Relaxed structures from a DFT study of interstitial Ni at the threading mixed (a+c) dislocation in GaN (P63mc)

They can include metastable forms and reference structures, such as a clean host or a free molecule. Learned potentials proposed many of the starting structures, and made any amorphous part.

The defect in the dipole's cell (Ga336N336Ni, charge -2), relaxed in r2SCAN:
673
Lattice="19.2073 -19.3712 2.4399 18.9034 19.3712 -3.2153 0 0 10.3674" pbc="T T T"
N 21.721 9.216 -1.763
N 16.976 12.004 -1.813
N 23.356 11.993 -1.773
N 20.194 11.985 -1.724
N 15.584 14.882 -1.7
N 18.796 14.772 -1.601
N 21.963 14.762 -1.603
Ga 28.047 7.443 -1.508
Ga 13.677 10.208 -1.532
Ga 15.299 7.312 -1.37
Ga 26.459 10.159 -1.364
N 20.666 17.542 -1.389
N 17.503 17.589 -1.371
Ga 24.918 7.422 -1.203
Ga 16.901 10.133 -1.246
Ga 23.31 10.157 -1.167
Ga 24.953 12.914 -1.168
Ga 15.356 13.001 -1.248
Ga 26.621 4.712 -1.143
Ga 18.55 7.358 -1.132
Ga 21.76 7.39 -1.083
Ga 20.125 10.136 -1.127
Ga 18.595 12.907 -1.08
Ga 21.794 12.908 -1.06
Ga 23.503 4.652 -0.955
Ga 20.328 4.619 -0.922
Ga 17.218 15.708 -0.923
Ga 20.404 15.676 -0.893
Ga 28.584 2.071 -0.831
Ga 22.277 1.873 -0.663
Ga 25.428 1.926 -0.738
Ga 19.116 18.458 -0.662
Ga 35.334 0.959 -0.59
Ga 32.191 1.222 -0.604
Ga 19.121 1.833 -0.642
Ga 27.268 -0.772 -0.43
N 32.571 4.775 -0.361
N 7.083 4.64 -0.274
Ga 12.846 0.545 -0.128
Ga 34.165 3.762 -0.1
N 10.36 4.579 -0.106
N 8.858 7.389 -0.065
Ga 9.886 0.846 0.039
Ga 3.579 0.922 0.076
Ga 6.741 0.916 0.055
N 10.517 10.184 0.093
N 12.126 7.32 0.228
Ga 16.771 -3.796 0.307
Ga 5.45 3.699 0.275
Ga 8.66 3.671 0.338
N 29.566 4.79 0.265
N 13.734 4.405 0.42
N 27.989 7.466 0.432
N 13.758 10.15 0.436
Ga 7.211 6.473 0.453
Ga 11.932 3.585 0.565
Ga 10.432 6.424 0.643
N 15.34 7.276 0.602
N 26.417 10.181 0.58
N 12.201 -4.775 0.73
Ga 31.196 4.043 0.725
N 24.897 7.418 0.743
N 16.94 10.117 0.719
N 15.434 12.981 0.723
Ga 15.392 -6.589 0.832
Ga 31.226 -6.216 0.78
N 26.593 4.693 0.799
N 18.572 7.33 0.831
N 20.133 10.132 0.83
N 23.292 10.165 0.784
N 24.914 12.945 0.781
N 10.647 -7.441 0.891
N 17.12 4.506 0.923
Ga 29.614 6.591 0.885
N 21.763 7.376 0.871
Ga 12.092 9.22 0.867
N 18.616 12.916 0.881
N 21.779 12.928 0.894
N 20.352 4.585 1.037
N 23.511 4.631 0.996
Ga 13.679 6.3 1.029
N 17.298 15.744 1.038
Ga 13.845 -9.275 1.076
N 33.573 -1.605 1.091
N 28.631 2.012 1.119
Ga 28.027 9.266 1.065
Ga 13.73 12.044 1.093
N 20.406 15.714 1.062
N 7.562 -7.39 1.247
Ga 13.841 -4.059 1.189
N 25.455 1.898 1.219
Ga 15.291 9.172 1.207
Ga 12.278 -6.587 1.339
N 9.235 -4.669 1.277
N 32.224 1.343 1.327
N 15.993 1.648 1.342
N 19.146 1.787 1.317
N 22.303 1.842 1.293
Ga 26.508 6.53 1.308
Ga 24.889 9.246 1.348
N 19.101 18.508 1.292
N 30.282 -0.518 1.388
N 35.38 1.063 1.365
Ga 28.199 3.835 1.388
Ga 16.955 6.402 1.409
Ga 18.523 9.199 1.423
Ga 16.964 11.978 1.394
Ga 10.697 -9.246 1.505
N 6.183 -4.609 1.515
Ni 30.956 -3.828 1.532
N 27.284 -0.789 1.513
Ga 20.191 6.452 1.549
Ga 23.373 6.482 1.515
Ga 21.728 9.224 1.468
Ga 20.184 11.972 1.502
Ga 23.36 11.988 1.461
Ga 33.221 -3.499 1.556
N 11.203 -1.986 1.567
N 21.039 -0.957 1.626
N 24.183 -0.911 1.566
Ga 15.578 3.526 1.571
Ga 18.806 14.744 1.628
Ga 21.956 14.745 1.63
Ga 15.667 14.797 1.567
N 29.047 -3.41 1.712
N 8.071 -1.849 1.697
N 14.749 -1.363 1.696
N 17.875 -1.05 1.705
Ga 18.797 3.658 1.732
Ga 21.987 3.703 1.75
Ga 25.127 3.745 1.657
Ga 9.173 -6.507 1.79
N 4.92 -1.83 1.784
Ga 35.187 -0.821 1.814
N 12.825 0.573 1.802
N 34.144 3.865 1.835
Ga 20.645 17.518 1.841
Ga 10.837 -3.823 1.857
N 22.953 -3.707 1.889
N 26.096 -3.665 1.88
Ga 32.101 -0.657 1.902
Ga 27.116 1.063 1.933
Ga 17.489 17.546 1.851
N 19.83 -3.746 1.992
N 3.61 0.947 2.031
N 6.768 0.943 2.009
N 9.9 0.885 1.99
Ga 20.783 0.916 2.049
Ga 23.942 0.957 1.998
Ga 30.342 1.418 1.989
N 23.074 -14.725 2.134
N 24.786 -6.467 2.114
Ga 7.782 -3.708 2.149
Ga 17.651 0.839 2.088
Ga 33.84 2.003 2.147
N 19.904 -14.723 2.208
N 24.825 -11.972 2.247
N 23.257 -9.233 2.24
N 21.599 -6.491 2.159
N 28.044 -6.402 2.24
N 16.748 -3.88 2.243
Ga 28.96 -1.628 2.221
Ga 14.647 0.584 2.242
N 5.476 3.722 2.232
N 21.627 -11.984 2.271
N 26.478 -9.205 2.293
Ga 4.658 -3.689 2.28
Ga 22.677 -1.836 2.332
Ga 25.832 -1.786 2.28
N 8.69 3.703 2.301
N 16.782 -14.666 2.403
N 18.471 -11.975 2.439
N 20.083 -9.253 2.35
N 18.459 -6.54 2.359
Ga 19.526 -1.879 2.413
Ga 12.873 -1.391 2.404
Ga 9.712 -0.999 2.393
N 7.232 6.489 2.414
Ga 16.375 -2.033 2.523
Ga 3.371 -0.919 2.52
Ga 6.536 -0.926 2.469
N 11.961 3.602 2.521
N 31.074 3.784 2.545
Ga 19.616 -18.452 2.562
N 16.933 -9.26 2.619
Ga 24.59 -4.588 2.595
Ga 27.839 -4.488 2.639
N 10.467 6.435 2.61
Ga 21.48 -15.684 2.742
Ga 21.446 -4.625 2.653
Ga 11.563 1.709 2.717
Ga 8.391 1.825 2.735
Ga 5.223 1.855 2.729
N 15.336 -11.941 2.763
Ga 23.224 -7.375 2.808
Ga 26.442 -7.318 2.837
N 15.334 -6.562 2.77
N 31.399 -6.404 2.764
Ga 18.364 -4.686 2.841
Ga 2.058 1.851 2.76
N 29.547 6.542 2.823
N 12.13 9.199 2.844
Ga 18.338 -15.683 2.86
Ga 20.062 -12.923 2.95
Ga 23.224 -12.906 2.855
Ga 21.692 -10.156 2.928
Ga 24.872 -10.121 2.893
Ga 20.076 -7.415 2.933
Ga 7.104 4.621 2.948
Ga 32.679 4.687 2.886
Ga 28.084 -10.109 3.023
N 13.787 -9.243 3.016
N 13.722 -3.779 3.006
N 13.741 6.3 3.008
N 27.976 9.242 3.006
Ga 18.548 -10.17 3.118
Ga 29.722 -7.266 3.119
Ga 10.363 4.543 3.106
N 13.79 12.033 3.072
Ga 16.937 -12.897 3.19
N 12.208 -11.899 3.207
Ga 16.962 -7.445 3.23
Ga 8.852 7.39 3.151
N 15.332 9.161 3.182
N 12.216 -6.529 3.279
Ga 15.309 -4.725 3.326
N 28.101 3.745 3.327
N 26.452 6.488 3.252
N 24.862 9.231 3.294
Ga 10.495 10.206 3.303
N 10.642 -9.21 3.446
N 16.987 6.379 3.375
Ga 12.084 7.314 3.436
N 18.546 9.19 3.385
N 21.725 9.213 3.421
N 17.002 11.981 3.364
N 23.359 11.992 3.411
Ga 15.413 -10.152 3.453
N 33.511 -3.413 3.528
N 15.537 3.524 3.517
Ga 29.703 4.741 3.511
N 20.186 6.427 3.506
N 23.342 6.451 3.465
N 20.202 11.98 3.46
N 15.608 14.813 3.526
Ga 13.832 -12.817 3.607
Ga 31.702 -4.254 3.586
N 25.065 3.689 3.604
N 18.799 14.765 3.59
N 21.965 14.76 3.584
Ga 13.84 -7.451 3.674
N 9.115 -6.465 3.733
N 18.763 3.624 3.692
N 21.941 3.66 3.704
Ga 13.767 4.431 3.654
Ga 28.047 7.444 3.676
Ga 13.702 10.163 3.654
N 10.742 -3.739 3.791
N 35.205 -0.752 3.767
N 32.138 -0.581 3.839
Ga 15.306 7.296 3.816
Ga 26.46 10.159 3.82
N 20.663 17.538 3.798
N 17.492 17.571 3.813
Ga 12.269 -10.116 3.876
N 27.068 0.992 3.893
N 30.292 1.333 3.931
Ga 16.914 10.116 3.939
Ga 15.386 12.93 3.946
Ga 12.353 -4.731 3.976
N 17.605 0.795 4.038
N 20.733 0.866 4.003
N 23.886 0.904 3.954
Ga 26.623 4.71 4.042
Ga 24.919 7.421 3.981
Ga 23.312 10.156 4.018
Ga 24.954 12.914 4.017
Ga 10.715 -7.423 4.135
N 7.722 -3.658 4.094
N 33.855 2.093 4.101
Ga 17.082 4.561 4.137
Ga 18.555 7.351 4.053
Ga 21.763 7.388 4.102
Ga 20.13 10.132 4.058
Ga 18.605 12.897 4.105
Ga 21.797 12.906 4.125
N 4.622 -3.648 4.231
N 25.8 -1.838 4.237
N 28.961 -1.745 4.188
N 14.611 0.553 4.175
Ga 23.508 4.648 4.23
N 22.632 -1.887 4.286
Ga 33.583 -1.676 4.33
N 12.822 -1.321 4.339
Ga 20.332 4.615 4.262
Ga 17.219 15.693 4.279
Ga 20.403 15.673 4.295
N 19.478 -1.935 4.367
N 6.486 -0.879 4.424
N 9.657 -0.947 4.352
Ga 25.445 1.915 4.448
Ga 28.596 2.07 4.354
N 19.65 -18.411 4.518
Ga 7.59 -7.392 4.488
Ga 9.268 -4.694 4.522
N 16.374 -2.113 4.472
N 3.335 -0.875 4.474
Ga 19.128 1.829 4.542
Ga 22.287 1.868 4.52
Ga 19.107 18.451 4.521
N 21.405 -4.667 4.604
N 24.592 -4.626 4.552
N 27.896 -4.553 4.621
Ga 30.338 -0.555 4.629
Ga 35.372 0.999 4.601
Ga 32.211 1.244 4.572
Ga 15.977 1.725 4.564
N 21.502 -15.657 4.695
Ga 27.342 -0.81 4.746
N 11.502 1.79 4.675
N 2.021 1.895 4.714
N 5.185 1.895 4.683
N 8.355 1.871 4.691
N 18.353 -15.631 4.808
N 23.232 -12.89 4.809
N 23.199 -7.391 4.763
N 26.434 -7.346 4.804
N 18.289 -4.743 4.785
Ga 6.181 -4.625 4.752
Ga 11.153 -2.072 4.801
Ga 24.197 -0.888 4.797
N 32.573 4.784 4.824
N 20.057 -12.9 4.898
N 21.675 -10.153 4.879
N 24.873 -10.123 4.851
N 20.029 -7.434 4.88
Ga 8.042 -1.882 4.924
Ga 14.727 -1.279 4.935
Ga 17.866 -0.989 4.928
Ga 21.036 -0.922 4.853
N 7.086 4.642 4.909
N 28.107 -10.113 4.991
Ga 4.894 -1.851 5.014
N 16.911 -12.864 5.131
N 18.512 -10.166 5.062
N 29.733 -7.292 5.097
Ga 22.979 -3.676 5.116
Ga 26.184 -3.632 5.083
Ga 12.848 0.544 5.055
Ga 34.171 3.777 5.085
N 10.361 4.579 5.077
N 8.861 7.39 5.117
N 16.892 -7.474 5.173
Ga 19.838 -3.707 5.225
Ga 9.889 0.846 5.222
Ga 6.745 0.917 5.239
Ga 18.107 -17.494 5.277
Ga 24.792 -6.431 5.341
N 15.191 -4.815 5.262
Ga 29.495 -3.559 5.26
Ga 3.587 0.924 5.26
N 10.521 10.189 5.271
Ga 19.959 -14.753 5.442
Ga 23.111 -14.748 5.363
N 15.358 -10.161 5.394
Ga 21.611 -6.462 5.39
N 29.56 4.793 5.449
N 12.125 7.321 5.411
N 13.77 -12.838 5.546
Ga 21.661 -11.989 5.503
Ga 24.839 -11.972 5.473
Ga 23.271 -9.214 5.47
Ga 26.473 -9.184 5.514
Ga 28.033 -6.384 5.456
N 31.508 -4.411 5.508
Ga 16.779 -3.796 5.49
Ga 5.452 3.7 5.458
Ga 8.662 3.672 5.522
Ga 16.858 -14.714 5.643
Ga 20.115 -9.24 5.587
N 13.764 -7.483 5.614
Ga 18.487 -6.51 5.599
N 13.736 4.407 5.605
Ga 7.212 6.473 5.637
N 27.986 7.468 5.616
N 13.738 10.166 5.628
Ga 18.526 -11.991 5.678
Ga 11.933 3.585 5.749
N 12.206 -10.139 5.815
Ga 10.431 6.423 5.828
N 15.337 7.283 5.788
N 26.415 10.182 5.764
Ga 16.984 -9.269 5.861
Ga 31.34 -6.329 5.91
N 12.204 -4.774 5.914
Ga 31.193 4.061 5.906
N 24.896 7.419 5.927
N 16.933 10.122 5.904
N 15.4 12.958 5.911
Ga 15.405 -11.975 6.004
Ga 15.395 -6.589 6.015
N 26.595 4.69 5.984
N 18.571 7.333 6.015
N 20.128 10.136 6.015
N 23.289 10.167 5.968
N 24.909 12.946 5.965
N 10.649 -7.44 6.074
N 17.12 4.509 6.108
Ga 29.611 6.594 6.07
N 21.763 7.378 6.055
Ga 12.084 9.216 6.059
N 18.596 12.918 6.064
N 21.77 12.93 6.078
N 20.353 4.586 6.221
N 23.514 4.629 6.18
Ga 13.678 6.302 6.214
Ga 28.025 9.268 6.249
N 17.177 15.732 6.23
N 20.361 15.71 6.249
Ga 13.846 -9.274 6.26
N 33.526 -1.659 6.283
N 28.637 2.003 6.306
Ga 13.703 12.054 6.297
Ga 12.276 -11.939 6.45
N 7.563 -7.39 6.431
Ga 13.844 -4.059 6.37
N 25.465 1.888 6.404
Ga 15.284 9.182 6.395
Ga 12.28 -6.586 6.523
N 9.237 -4.669 6.461
Ga 33.192 -3.573 6.496
N 32.232 1.327 6.516
N 15.994 1.649 6.525
N 19.148 1.788 6.5
N 22.307 1.842 6.477
Ga 26.507 6.528 6.492
Ga 24.887 9.247 6.532
N 19.066 18.497 6.474
N 30.303 -0.554 6.561
N 35.372 1.03 6.56
Ga 28.199 3.829 6.574
Ga 16.953 6.406 6.593
Ga 18.517 9.203 6.608
Ga 16.948 11.985 6.59
Ga 23.354 11.991 6.645
Ga 10.698 -9.245 6.689
N 6.184 -4.61 6.699
N 24.196 -0.914 6.75
N 27.314 -0.826 6.69
Ga 20.19 6.454 6.733
Ga 23.372 6.482 6.698
Ga 21.724 9.227 6.651
Ga 20.173 11.979 6.687
Ga 15.476 14.805 6.697
N 11.204 -1.986 6.75
N 21.046 -0.957 6.809
Ga 15.577 3.527 6.753
Ga 25.13 3.739 6.839
Ga 18.736 14.749 6.811
Ga 21.929 14.748 6.813
N 8.071 -1.85 6.881
N 14.751 -1.362 6.88
N 17.879 -1.049 6.889
Ga 18.797 3.66 6.915
Ga 21.988 3.703 6.933
Ga 9.173 -6.507 6.974
Ga 10.838 -3.823 7.041
N 26.14 -3.666 7.032
N 4.919 -1.83 6.969
Ga 35.165 -0.861 7.005
N 12.826 0.573 6.985
N 34.145 3.859 7.02
Ga 17.445 17.537 7.04
Ga 20.622 17.517 7.023
N 22.975 -3.706 7.068
Ga 32.115 -0.619 7.092
Ga 27.124 1.041 7.109
N 18.08 -17.434 7.232
N 19.839 -3.744 7.174
N 29.35 -3.534 7.181
N 3.609 0.945 7.215
N 6.768 0.942 7.193
N 9.901 0.884 7.173
Ga 20.785 0.917 7.232
Ga 23.945 0.955 7.181
Ga 30.337 1.406 7.171
N 23.078 -14.723 7.318
N 21.604 -6.489 7.342
N 24.795 -6.466 7.299
Ga 7.782 -3.708 7.334
Ga 17.651 0.84 7.271
Ga 33.843 2 7.333
N 19.912 -14.714 7.392
N 24.826 -11.972 7.43
N 23.26 -9.23 7.423
N 28.043 -6.435 7.415
N 16.753 -3.878 7.425
Ga 28.978 -1.659 7.39
Ga 14.648 0.585 7.426
N 5.474 3.719 7.416
N 21.63 -11.98 7.454
N 20.085 -9.249 7.534
N 26.477 -9.208 7.475
N 18.462 -6.538 7.542
Ga 4.658 -3.69 7.466
Ga 22.681 -1.836 7.513
Ga 25.837 -1.79 7.463
N 8.69 3.702 7.485
N 16.789 -14.656 7.587
N 18.475 -11.97 7.622
Ga 19.529 -1.879 7.595
Ga 12.874 -1.391 7.587
Ga 9.712 -0.999 7.577
N 7.228 6.482 7.596
Ga 19.631 -18.444 7.746
Ga 16.377 -2.032 7.705
Ga 3.368 -0.921 7.704
Ga 6.535 -0.927 7.653
N 11.961 3.602 7.704
N 31.074 3.777 7.722
N 16.934 -9.258 7.803
Ga 21.456 -4.623 7.834
Ga 24.609 -4.585 7.772
Ga 27.806 -4.521 7.785
N 10.466 6.435 7.794
Ga 21.485 -15.681 7.926
N 15.337 -11.937 7.946
N 31.367 -6.379 7.864
Ga 11.563 1.709 7.901
Ga 2.054 1.847 7.944
Ga 8.391 1.824 7.919
Ga 5.221 1.853 7.913
Ga 18.349 -15.668 8.046
Ga 23.225 -12.905 8.038
Ga 23.226 -7.372 7.993
Ga 26.435 -7.327 8.035
N 15.335 -6.56 7.953
Ga 18.369 -4.684 8.024
N 29.548 6.54 8.008
N 12.12 9.205 8.031
Ga 20.066 -12.917 8.134
Ga 21.694 -10.153 8.112
Ga 24.871 -10.123 8.078
Ga 20.079 -7.412 8.117
Ga 7.102 4.616 8.132
Ga 32.678 4.682 8.07
Ga 28.083 -10.11 8.207
N 13.787 -9.241 8.2
N 13.723 -3.777 8.188
N 13.739 6.305 8.191
N 27.975 9.241 8.19
Ga 18.55 -10.166 8.302
Ga 29.684 -7.275 8.312
Ga 10.364 4.543 8.29
Ga 8.846 7.382 8.335
N 13.713 12.117 8.262
Ga 16.939 -12.89 8.374
N 12.207 -11.897 8.391
Ga 16.963 -7.443 8.414
N 26.451 6.489 8.435
N 15.314 9.187 8.364
N 12.216 -6.527 8.462
Ga 15.311 -4.723 8.509
Ga 31.349 -4.498 8.464
N 33.127 -3.578 8.486
N 28.099 3.746 8.511
N 24.86 9.232 8.478
Ga 10.471 10.199 8.487
Ga 15.413 -10.148 8.637
N 10.641 -9.208 8.63
N 16.98 6.388 8.558
N 23.339 6.454 8.648
Ga 12.083 7.319 8.622
N 18.535 9.199 8.569
N 15.535 3.528 8.699
Ga 29.704 4.737 8.695
N 20.181 6.432 8.689
Ga 13.833 -12.81 8.791
N 25.059 3.695 8.785
Ga 13.767 4.435 8.837
Ga 13.84 -7.449 8.858
N 9.113 -6.464 8.917
N 18.758 3.629 8.874
N 21.936 3.664 8.886
N 10.74 -3.738 8.975
N 35.112 -0.831 8.951
N 32.08 -0.615 9.03
Ga 12.268 -10.114 9.06
N 23.871 0.91 9.136
N 27.043 1.005 9.067
N 30.274 1.321 9.108
Ga 12.353 -4.729 9.16
N 17.6 0.796 9.221
N 20.724 0.869 9.185
Ga 10.714 -7.421 9.319
N 7.715 -3.658 9.279
N 28.861 -1.674 9.328
N 33.835 2.072 9.28
Ga 17.078 4.566 9.319
N 4.605 -3.649 9.416
N 25.751 -1.836 9.419
N 14.608 0.555 9.359
N 19.465 -1.935 9.55
N 22.605 -1.886 9.466
Ga 33.452 -1.788 9.509
N 12.819 -1.321 9.522
N 9.653 -0.948 9.536
N 6.478 -0.88 9.608
N 19.647 -18.418 9.702
Ga 7.586 -7.39 9.672
Ga 9.264 -4.693 9.706
N 24.5 -4.637 9.724
N 27.596 -4.613 9.71
N 16.368 -2.113 9.655
N 3.319 -0.878 9.658
Ga 15.973 1.728 9.747
N 21.37 -4.673 9.783
Ga 30.288 -0.561 9.831
N 21.5 -15.661 9.879
N 23.182 -7.401 9.946
Ga 6.17 -4.624 9.935
N 11.5 1.79 9.858
N 2.009 1.89 9.897
N 5.179 1.893 9.867
N 8.352 1.87 9.875
N 18.35 -15.642 9.994
N 23.229 -12.895 9.993
N 24.863 -10.133 10.035
N 26.402 -7.366 9.996
N 18.275 -4.746 9.967
Ga 11.151 -2.071 9.985
Ga 21.019 -0.918 10.037
Ga 24.163 -0.881 9.981
N 20.054 -12.905 10.083
N 21.669 -10.158 10.063
N 20.02 -7.438 10.064
Ga 8.037 -1.881 10.108
Ga 14.723 -1.279 10.118
Ga 17.858 -0.987 10.111
N 18.509 -10.169 10.246
N 28.091 -10.131 10.171
N 30.641 -4.544 10.153
Ga 29.056 -3.463 10.192
Ga 4.884 -1.851 10.197
N 16.909 -12.868 10.315
N 29.671 -7.333 10.275
Ga 22.927 -3.675 10.302
Ga 26.049 -3.638 10.291
N 16.888 -7.476 10.357
N 15.184 -4.816 10.446
Ga 19.818 -3.707 10.41
Ga 18.102 -17.508 10.463
Ga 23.109 -14.752 10.547
Ga 24.77 -6.435 10.522
Ga 19.956 -14.758 10.627
N 15.356 -10.164 10.578
Ga 21.6 -6.464 10.573
Ga 27.996 -6.365 10.631
N 13.769 -12.842 10.73
Ga 21.658 -11.994 10.687
Ga 24.835 -11.978 10.657
Ga 23.265 -9.219 10.653
Ga 26.463 -9.194 10.697
Ga 16.858 -14.717 10.827
Ga 20.111 -9.243 10.771
N 13.762 -7.484 10.797
Ga 18.482 -6.512 10.783
Ga 18.524 -11.993 10.862
N 12.205 -10.141 10.999
Ga 16.982 -9.271 11.045
Ga 15.404 -11.977 11.188
Ga 12.276 -11.94 11.634
N 18.053 -17.46 12.414
